Relaxed surfaces of La3CuAs2Te2 (Fdd2)

Miller indices refer to the conventional cell with roughly a = 13.8 Å, b = 13.8 Å, c = 9.2 Å. A slab's termination, or an adsorbate's site, needn't be the most stable one. Unless it was free, the lattice is the bulk crystal's, which may come from another functional.

A (100) slab (8 As, 4 Cu, 12 La and 8 Te atoms), relaxed in r2SCAN:
32
Lattice="8.2235 0 0 3.2547 7.552 0 0 0 29.5801" pbc="T T F"
Te 6.417 2.115 7.849
Cu 5.158 4.242 8.923
La 8.323 4.482 8.955
As 6.147 6.417 8.994
La 3.457 7.429 9.765
As 3.108 4.277 10.128
La 4.159 1.407 10.241
Te 7.336 2.655 11.339
Te 9.019 6.441 11.426
La 5.52 5.118 12.2
As 1.747 0.563 12.317
Cu 4.048 0.14 12.986
La 1.734 3.575 13.029
As 4.527 2.436 13.761
La 7.024 0.686 13.882
Te 7.733 5.606 14.667
Te 3.621 5.606 14.913
La 2.913 0.686 15.699
As 8.639 2.436 15.819
Cu 8.16 0.14 16.594
La 5.846 3.575 16.551
As 5.859 0.563 17.263
La 9.632 5.118 17.38
Te 3.224 2.655 18.241
Te 4.907 6.441 18.154
La 8.271 1.407 19.339
As 7.22 4.277 19.452
La 7.569 7.429 19.815
La 4.212 4.482 20.625
As 10.259 6.417 20.586
Cu 9.27 4.242 20.657
Te 2.305 2.115 21.731

A (100) slab (8 As, 4 Cu, 12 La and 8 Te atoms), relaxed in r2SCAN with the first 14 atoms held:
32
Lattice="8.2235 0 0 3.2547 7.552 0 0 0 30.034" pbc="T T F"
As 8.642 2.47 12.412
La 2.925 0.744 12.522
Cu 8.066 0.239 13.246
La 5.84 3.623 13.246
La 9.637 5.161 13.97
As 5.789 0.593 14.08
Te 4.827 6.498 14.904
Te 3.2 2.722 15.13
As 7.417 4.369 15.954
La 8.01 1.385 16.064
Cu 9.694 4.015 16.788
La 7.467 7.399 16.788
La 4.552 4.52 17.512
As 10.27 6.246 17.622
Te 7.523 3.101 7.841
As 1.688 0.5 9.022
La 5.639 5.171 9.182
Cu 3.847 0.555 9.783
La 1.766 3.357 9.815
La 7.141 0.853 10.244
As 4.663 2.594 10.622
Te 8.032 5.928 11.018
Te 3.623 5.744 11.605
Te 1.995 1.968 18.429
Te 6.404 2.152 19.016
As 6.29 6.37 19.412
La 8.769 4.629 19.79
La 3.394 7.133 20.219
Cu 5.474 4.331 20.251
La 4.012 1.395 20.852
As 3.316 4.276 21.012
Te 9.15 6.877 22.193

A (110) slab (12 As, 6 Cu, 18 La and 12 Te atoms), relaxed in r2SCAN:
48
Lattice="9.04 0 0 0 9.8677 0 0 0 30.2629" pbc="T T F"
La 8.157 6.492 8.059
Te 1.804 5.095 8.308
As 0.224 9.012 8.615
La 0.85 2.071 9.141
Te 4.008 1.464 9.458
As 7.184 3.065 9.577
Cu 8.882 4.733 10.244
Cu 2.13 9.557 10.16
La 4.636 4.59 10.316
La 6.812 9.697 10.299
Te 4.019 7.828 10.664
As 7.184 6.451 10.826
La 0.983 7.308 11.691
Te 1.75 4.085 11.94
As 0.438 0.451 11.968
La 7.761 3.191 12.608
La 3.242 1.259 12.719
As 4.917 4.004 13.348
Te 6.27 0.366 13.455
La 5.458 7.047 13.523
Te 8.49 6.335 14.465
As 2.68 7.799 14.469
La 2.416 4.632 15.131
Cu 6.468 4.632 15.131
La 0.18 9.566 15.131
Cu 4.235 9.566 15.131
As 2.68 1.464 15.793
Te 8.49 2.928 15.798
La 5.458 2.216 16.74
Te 6.27 8.898 16.808
As 4.917 5.259 16.915
La 3.242 8.005 17.544
La 7.761 6.072 17.655
Te 1.75 5.179 18.323
As 0.438 8.812 18.295
La 0.983 1.956 18.572
As 7.184 2.812 19.437
Te 4.019 1.435 19.599
La 4.636 4.674 19.947
Cu 8.882 4.531 20.019
La 6.812 9.434 19.964
Cu 2.13 9.575 20.102
As 7.184 6.199 20.686
Te 4.008 7.8 20.805
La 0.85 7.193 21.122
As 0.224 0.251 21.648
Te 1.804 4.169 21.955
La 8.157 2.771 22.204

A (331) slab (16 As, 8 Cu, 24 La and 16 Te atoms), relaxed in r2SCAN with the first 24 atoms held:
64
Lattice="9.8677 0 0 4.7828 14.4289 0 0 0 27.2408" pbc="T T F"
Te 1.852 1.864 11.33
La 7.59 8.264 11.348
Te 4.406 9.024 11.478
Te 10.546 13.808 11.548
La 10.019 4.858 11.752
As 3.297 4.867 12.441
Cu 5.085 6.541 12.364
La 8.552 0.493 12.879
Cu 10.019 8.665 13.136
Te 8.318 10.788 13.241
As 5.826 1.895 13.999
La 5.085 11.23 14.069
La 2.579 7.209 14.249
La 6.702 4.799 14.263
As 9.429 6.594 14.305
As 6.872 13.803 14.318
La 2.808 2.331 14.437
Te 11.72 10.359 14.419
Te 9.491 3.091 14.568
Te 5.763 7.875 14.638
La 10.019 13.354 14.841
Cu 0.302 0.608 15.453
As 13.165 13.362 15.531
La 8.552 8.988 15.969
Te 6.318 7.774 8.012
As 5.53 13.74 7.986
As 11.891 10.812 8.14
Te 4.537 0.111 8.196
La 1.968 2.059 8.168
Te 10.488 5.263 8.198
La 9.788 8.657 8.193
As 4.411 3.887 8.411
La 7.145 4.825 8.398
Cu 9.804 11.983 8.556
La 5.098 10.815 8.722
La 12.389 13.751 8.712
As 8.126 10.624 9.464
La 3.458 6.341 9.735
Te 8.287 2.246 10.009
Cu 0.195 0.234 10.146
As 10.618 7.78 10.939
La 7.465 13.14 10.866
La 5.114 2.593 10.986
La 11.422 10.725 11.182
As 4.332 12.542 11.222
As 6.892 5.307 11.31
Cu 5.384 2.666 16.196
Te 3.566 4.815 16.341
As 5.783 10.319 17.039
La 10.045 5.505 17.156
As 4.673 0.594 17.32
La 6.786 13.307 17.345
As 12.108 7.873 17.499
La 12.585 10.878 17.466
La 7.763 0.93 17.557
La 5.317 7.371 17.747
Te 1 2.002 17.904
Te 6.841 4.061 17.924
Te 9.507 11.485 17.87
Cu 10.11 8.764 18.308
As 8.187 7.368 18.425
La 3.913 2.843 18.737
Cu 5.26 11.338 19.021
Te 13.695 13.187 19.711

A (101) slab (12 As, 6 Cu, 18 La and 12 Te atoms), relaxed in r2SCAN with the first 20 atoms held:
48
Lattice="8.4028 0 0 0 13.7398 0 0 0 26.72" pbc="T T F"
Te 7.091 11.039 11.279
Te 2.89 13.005 11.279
As 5.891 1.727 11.63
As 1.689 8.578 11.63
Cu 4.355 3.435 12.486
Cu 0.154 6.87 12.486
La 8.304 0 12.882
La 4.103 10.305 12.882
La 7.262 4.017 13.169
La 3.061 6.288 13.169
Te 1.866 2.701 13.307
Te 6.067 7.604 13.307
La 4.281 0.582 13.948
La 0.08 9.723 13.948
As 2.053 12.013 14.543
As 6.255 12.032 14.543
Te 4.66 4.169 15.09
Te 0.459 6.135 15.09
As 7.661 1.708 15.441
As 3.459 8.597 15.441
As 4.189 1.701 8.031
As 8.391 8.604 8.031
Cu 2.551 0.255 8.827
Cu 6.753 10.05 8.827
Te 0.046 0.664 8.878
Te 4.247 9.641 8.878
La 6.307 3.286 9.208
La 2.106 7.019 9.208
La 1.285 10.788 9.489
La 5.486 13.256 9.489
La 2.351 2.886 10.187
La 6.553 7.419 10.187
As 0.128 5.106 10.526
As 4.329 5.199 10.526
Cu 6.174 0.042 16.304
Cu 1.972 10.263 16.304
La 1.781 3.542 16.632
La 5.983 6.763 16.632
Te 3.478 0.779 17.097
Te 7.68 9.526 17.097
La 4.861 11.153 17.07
La 0.659 12.891 17.07
La 6.052 2.919 17.827
La 1.85 7.386 17.827
As 8.073 5.091 18.109
As 3.872 5.214 18.109
Te 2.392 10.578 18.885
Te 6.593 13.467 18.885

A (210) slab (16 As, 8 Cu, 24 La and 16 Te atoms), relaxed in r2SCAN with the first 26 atoms held:
64
Lattice="9.04 0 0 4.52 15.4583 0 0 0 27.5576" pbc="T T F"
Te 6.265 12.106 11.439
La 10.026 15.451 12.114
Te 8.525 6.124 12.34
La 12.286 11.439 12.401
As 2.687 0.96 12.737
As 4.947 8.672 12.727
Cu 4.234 2.86 12.778
La 9.223 2.86 12.778
As 2.687 4.76 12.819
As 9.467 12.507 12.828
La 7.766 9.74 13.154
Te 13.045 15.055 13.215
La 5.506 5.727 13.442
Te 10.785 9.073 14.116
La 6.963 13.643 14.352
Cu 11.014 13.643 14.352
Te 6.265 2.754 14.587
La 10.026 6.099 15.262
La 3.246 2.087 15.549
Te 4.005 12.23 15.488
As 7.207 7.067 15.885
La 4.703 8.967 15.926
Cu 8.754 8.967 15.926
As 9.467 14.778 15.876
As 9.467 3.155 15.976
As 7.207 10.866 15.967
Te 6.11 12.503 7.873
Cu 1.934 1.632 8.292
Te 10.669 6.001 8.265
La 6.947 1.12 8.423
Te 3.937 0.275 8.65
Cu 3.855 12.311 9.125
La 7.801 5.431 9.385
La 5.394 9.631 9.352
As 9.286 2.532 9.515
As 4.997 6.484 9.729
As 11.621 10.384 9.666
La 9.183 12.175 9.719
Te 8.436 8.917 9.928
As 11.675 14.181 9.852
La 3.228 3.905 9.959
La 5.596 14.939 10.287
Te 6.197 2.982 10.921
La 2.37 7.62 11.034
Cu 6.54 7.561 11.265
La 7.82 0.31 16.271
Te 3.997 5.688 16.318
La 10.009 11.815 16.746
La 6.885 4.342 17.425
Cu 2.006 4.362 17.44
Te 10.83 8.884 17.651
Te 6.297 15.187 17.754
La 5.448 11.937 18.41
La 7.867 8.392 18.64
As 11.78 13.145 18.884
As 7.106 1.641 18.998
Te 3.912 3.275 19.032
As 9.341 5.521 18.952
As 5.037 8.867 19
La 9.528 14.942 18.975
Cu 12.956 15.115 18.96
La 0.788 2.531 19.234
La 3.156 6.599 19.235
Te 8.349 11.787 19.652

A (311) slab (12 As, 6 Cu, 18 La and 12 Te atoms), relaxed in r2SCAN with the first 16 atoms held:
48
Lattice="8.2235 0 0 -0.7704 13.3604 0 0 0 26.7395" pbc="T T F"
La 3.782 8.034 11.824
La 0.101 0.13 11.912
Te 5.314 10.858 12.221
Te 1.202 10.738 12.414
Cu 0.7 8.078 12.706
As 0.05 3.141 12.812
Te 4.057 4.974 12.987
As 2.903 0.665 13.231
As 6.646 7.336 13.225
Cu 2.327 2.999 13.707
La 5.409 2.187 14.052
La 0.643 5.613 14.488
La 7.239 9.925 14.714
Te 2.43 8.296 14.796
As 6.245 13.032 14.82
La 3.442 11.612 14.915
Cu 2.268 2.554 8.001
Te 4.46 3.875 7.963
Te 0.364 4.371 8.001
La 7.143 1.554 8.169
La 2.739 6.764 8.313
Te 5.907 11.718 8.536
Cu 4.526 9.549 8.925
As 2.19 9.644 8.856
As 1.503 0.762 9.37
As 5.454 7.421 9.365
La -0.505 9.226 10.058
La 3.056 12.26 10.157
La 2.378 3.379 10.723
La 6.728 5.122 10.75
Te 5.582 1.712 10.865
As 1.239 6.519 10.951
La 1.402 1.02 15.835
La 5.112 6.582 15.937
Te 2.79 3.876 16.177
Te 6.885 3.874 16.33
Cu 6.578 1.327 16.658
As 4.961 9.578 16.957
As 4.264 0.476 17.158
As -0.26 7.082 17.292
Te 0.727 11.265 17.429
Cu 7.237 9.263 17.556
La 5.874 12.189 17.948
La 2.298 8.454 17.963
La 4.75 3.057 18.515
La 0.823 4.729 18.565
As 3.505 5.858 18.901
Te 7.744 1.658 19.179

A (120) slab (16 As, 8 Cu, 24 La and 16 Te atoms), relaxed in r2SCAN with the first 31 atoms held:
64
Lattice="9.04 0 0 4.52 15.7449 0 0 0 29.5306" pbc="T T F"
La 4.703 12.369 12.083
Cu 8.754 12.369 12.083
As 9.467 7.678 12.438
La 5.506 4.099 12.923
As 7.207 13.864 13.256
La 3.246 8.277 13.421
Te 10.785 11.198 13.467
La 2.443 1.309 13.629
Cu 6.494 1.309 13.629
Te 8.525 3.121 13.566
Te 13.045 15.243 13.691
Te 6.265 7.166 13.79
La 7.766 10.087 13.837
As 2.687 4.5 14.001
La 10.026 14.265 14.334
As 4.947 10.686 14.819
Cu 4.234 5.995 15.174
La 9.223 5.995 15.174
As 4.947 1.304 15.529
La 5.506 13.47 16.014
As 2.687 7.491 16.347
La 7.766 1.903 16.511
Te 6.265 4.824 16.558
Cu 6.494 10.681 16.719
La 11.483 10.681 16.719
Te 8.525 12.492 16.657
Te 8.525 8.869 16.782
Te 1.745 0.792 16.881
La 3.246 3.714 16.928
As 11.727 13.871 17.092
La 5.506 7.891 17.425
As 5.741 0.641 8.217
Cu 7.014 2.603 8.316
As 9.318 7.366 9.106
La 4.365 2.97 9.289
As 7.091 4.081 10.129
Te 1.593 1.577 10.152
La 9.87 10.089 10.215
La 8.38 14.908 10.152
Te 4.021 9.526 10.432
La 6.79 7.555 10.52
Te 3.933 5.796 10.596
Cu 11.213 7.622 10.604
Te 11.008 13.381 10.58
La 7.519 0.916 10.69
As 7.163 10.979 10.921
La 9.828 4.957 11.013
As 4.848 1.3 11.925
As 9.466 4.254 17.756
Cu 13.363 15.384 18.243
La 9.254 15.586 18.183
As 4.969 10.752 18.565
La 10.427 6.952 19.129
La 7.635 11.445 19.434
As 7.289 0.98 19.508
La 6.958 4.241 19.733
La 12.53 12.996 19.792
La 1.013 2.091 19.967
Te 4.151 2.51 20.04
Te 6.42 14.334 20.016
Te 4.495 6.532 20.111
Te 10.57 10.426 20.092
Cu 2.775 4.641 20.526
As 9.508 4.825 21.102
